Relaxed structures: F-43m AlP(110) on P21/c Ba2TiO4(10-1)

4 cells of AlP(110) on 1 of Ba2TiO4(10-1), with [1-10] along [010]; the film is strained by −0.9% and −3.9% in the plane and +2.0% along its normal. The learned potential PET-MAD placed the film on the substrate, for up to three pairs of terminations. DFT then relaxed up to 6 Å on each side of the interface, with the rest of the substrate held and the rest of the film rigid, and the same atoms of each slab alone.

The interface (40 Al, 24 Ba, 48 O, 40 P and 12 Ti atoms), relaxed in r2SCAN+rVV10:
164
Lattice="7.6536 0 0 0 10.497 0 0 0 50.4" pbc="T T F"
O 0.936 0.413 6.592
O 4.827 2.398 6.709
Ba 2.191 2.599 7.071
O 3.703 9.778 7.313
Ba 6.048 0.283 7.536
O 7.555 3.457 7.75
O 5.271 5.269 7.718
Ti 5.717 3.523 7.794
Ti 1.97 10.087 7.806
Ba 3.798 7.308 8.004
Ba 0.019 6.218 8.241
O 1.312 8.497 8.379
O 1.928 0.828 9.173
O 2.398 5.77 9.433
O 5.297 2.916 9.462
O 5.892 7.609 9.499
O 6.219 10.436 10.346
Ba 0.02 2.288 10.634
O 7.563 5.057 10.659
Ba 4.984 5.149 10.806
Ti 5.535 8.811 10.813
Ba 3.81 1.307 11.016
Ti 1.672 5.25 11.002
Ba 1.205 8.904 11.003
O 3.757 8.923 11.018
O 2.439 3.667 11.449
O 2.032 6.476 12.3
O 1.341 0.73 12.433
O 6.312 8.313 12.398
O 5.622 2.567 12.531
O 5.209 5.358 13.472
O 3.91 0.063 13.729
Ba 6.448 0.152 13.835
Ba 3.83 7.769 13.791
Ti 5.966 3.741 13.876
Ti 2.139 0.236 13.998
Ba 2.622 3.825 14.038
O 0.083 3.913 14.144
Ba 0.004 6.705 14.082
O 1.383 9.116 14.401
O 1.795 1.409 15.342
O 5.168 3.247 15.44
O 2.486 6.16 15.475
O 5.859 7.997 15.574
O 6.271 0.291 16.514
Ba 7.65 2.702 16.834
O 7.57 5.494 16.772
Ba 5.032 5.582 16.878
Ti 5.514 9.171 16.918
Ti 1.687 5.666 17.04
Ba 3.823 1.638 17.124
Ba 1.205 9.255 17.08
O 3.744 9.344 17.186
O 2.444 4.049 17.444
O 2.032 6.84 18.384
O 1.341 1.093 18.518
O 6.312 8.677 18.483
O 5.622 2.931 18.616
O 5.219 5.656 19.684
O 3.87 0.645 19.934
Ba 3.842 8.167 19.885
Ti 6.057 4.042 19.958
O 0.169 4.229 19.971
Ba 6.445 0.427 20.064
Ti 2.078 0.557 20.082
Ba 2.666 4.147 20.081
Ba 0.025 7.008 20.062
O 1.435 9.367 20.297
O 2.462 6.475 21.426
O 1.532 1.494 21.552
O 5.463 3.447 21.604
O 5.951 8.478 21.596
O 7.633 5.812 22.55
Ba 5.056 6.05 22.731
O 3.717 9.695 22.743
O 6.278 0.476 22.792
Ba 3.842 1.861 22.843
O 2.354 4.134 22.872
Ba 7.644 2.965 23.036
Ti 1.718 5.828 22.95
Ba 1.224 9.218 23.024
Ti 5.442 9.381 23.091
O 2.462 7.185 24.096
O 6.103 8.105 24.379
P 4.485 0.445 25.79
P 0.692 0.534 25.754
P 4.558 5.427 25.802
P 0.504 5.489 25.765
Al 2.549 6.646 25.776
Al 6.323 7.036 25.777
Al 6.386 1.506 26.516
Al 2.606 1.553 26.536
P 2.566 8.237 27.678
Al 0.611 4.526 27.849
P 6.399 8.335 27.79
Al 0.688 9.635 27.772
Al 4.454 9.621 27.806
Al 4.522 4.499 27.892
P 6.403 3.129 28.096
P 2.561 3.219 28.062
P 0.668 0.405 29.81
P 4.455 0.414 29.822
Al 2.559 7.114 29.804
Al 6.4 7.112 29.833
Al 2.557 1.788 29.922
P 0.65 5.76 29.868
P 4.482 5.774 29.876
Al 6.392 1.73 29.951
P 2.565 3.107 31.839
P 6.392 3.107 31.839
Al 0.65 4.444 31.839
Al 4.477 4.444 31.839
P 2.565 8.356 31.839
P 6.392 8.356 31.839
Al 0.65 9.693 31.839
Al 4.477 9.693 31.839
P 0.651 0.483 33.809
P 4.478 0.483 33.809
Al 2.563 1.82 33.808
Al 6.39 1.82 33.808
P 0.651 5.732 33.809
P 4.478 5.732 33.809
Al 2.563 7.068 33.808
Al 6.39 7.068 33.808
P 2.565 3.107 35.778
P 6.392 3.107 35.778
Al 0.65 4.444 35.778
Al 4.477 4.444 35.778
P 2.565 8.356 35.778
P 6.392 8.356 35.778
Al 0.65 9.693 35.778
Al 4.477 9.693 35.778
P 0.651 0.483 37.748
P 4.478 0.483 37.748
Al 2.563 1.82 37.747
Al 6.39 1.82 37.747
P 0.651 5.732 37.748
P 4.478 5.732 37.748
Al 2.563 7.068 37.747
Al 6.39 7.068 37.747
P 2.566 3.08 39.736
P 6.393 3.08 39.736
Al 0.652 4.422 39.685
Al 4.479 4.422 39.685
P 2.566 8.328 39.736
P 6.393 8.328 39.736
Al 0.652 9.67 39.685
Al 4.479 9.67 39.685
P 0.654 0.48 41.649
P 4.481 0.48 41.649
P 0.654 5.729 41.649
P 4.481 5.729 41.649
Al 2.568 1.82 41.766
Al 6.395 1.82 41.766
Al 2.568 7.068 41.766
Al 6.395 7.068 41.766
Al 0.649 4.034 43.227
Al 4.476 4.034 43.227
Al 0.649 9.283 43.227
Al 4.476 9.283 43.227
P 2.564 2.936 43.848
P 6.391 2.936 43.848
P 2.564 8.184 43.848
P 6.391 8.184 43.848

The strained slab of F-43m AlP(110) alone (40 Al and 40 P atoms), relaxed in r2SCAN+rVV10:
80
Lattice="7.6536 0 0 0 10.497 0 0 0 32" pbc="T T F"
P 0.635 0.331 6.916
P 4.462 0.33 6.916
P 0.635 5.579 6.916
P 4.462 5.579 6.916
Al 2.549 1.444 7.534
Al 6.375 1.444 7.534
Al 2.549 6.693 7.534
Al 6.375 6.693 7.535
Al 0.636 4.477 9.007
Al 4.463 4.476 9.007
Al 0.636 9.725 9.007
Al 4.463 9.725 9.007
P 2.549 3.127 9.127
P 6.376 3.127 9.127
P 2.549 8.376 9.127
P 6.376 8.376 9.127
P 0.635 0.471 11.047
P 4.462 0.471 11.047
P 0.635 5.72 11.047
P 4.462 5.719 11.047
Al 2.549 1.822 11.098
Al 6.376 1.822 11.098
Al 2.549 7.071 11.098
Al 6.376 7.071 11.098
P 2.549 3.124 13.047
P 6.376 3.124 13.047
Al 0.634 4.461 13.047
Al 4.461 4.461 13.047
P 2.549 8.373 13.047
P 6.376 8.373 13.047
Al 0.634 9.709 13.047
Al 4.461 9.709 13.047
P 0.636 0.5 15.017
P 4.463 0.5 15.017
Al 2.548 1.837 15.016
Al 6.375 1.837 15.016
P 0.636 5.748 15.017
P 4.463 5.748 15.017
Al 2.548 7.085 15.016
Al 6.375 7.085 15.016
P 2.549 3.124 16.986
P 6.376 3.124 16.986
Al 0.634 4.461 16.986
Al 4.461 4.461 16.986
P 2.549 8.373 16.986
P 6.376 8.373 16.986
Al 0.634 9.709 16.986
Al 4.461 9.709 16.986
P 0.636 0.5 18.956
P 4.463 0.5 18.956
Al 2.548 1.837 18.955
Al 6.375 1.837 18.955
P 0.636 5.748 18.956
P 4.463 5.748 18.956
Al 2.548 7.085 18.955
Al 6.375 7.085 18.955
P 2.55 3.096 20.944
P 6.377 3.096 20.944
Al 0.637 4.439 20.893
Al 4.464 4.439 20.893
P 2.55 8.345 20.944
P 6.377 8.345 20.944
Al 0.637 9.687 20.893
Al 4.464 9.687 20.893
P 0.639 0.497 22.857
P 4.466 0.497 22.857
P 0.639 5.746 22.857
P 4.466 5.746 22.857
Al 2.553 1.837 22.974
Al 6.379 1.837 22.974
Al 2.553 7.085 22.974
Al 6.379 7.085 22.974
Al 0.634 4.051 24.435
Al 4.46 4.051 24.435
Al 0.634 9.3 24.435
Al 4.46 9.3 24.435
P 2.548 2.952 25.056
P 6.375 2.952 25.056
P 2.548 8.201 25.056
P 6.375 8.201 25.056
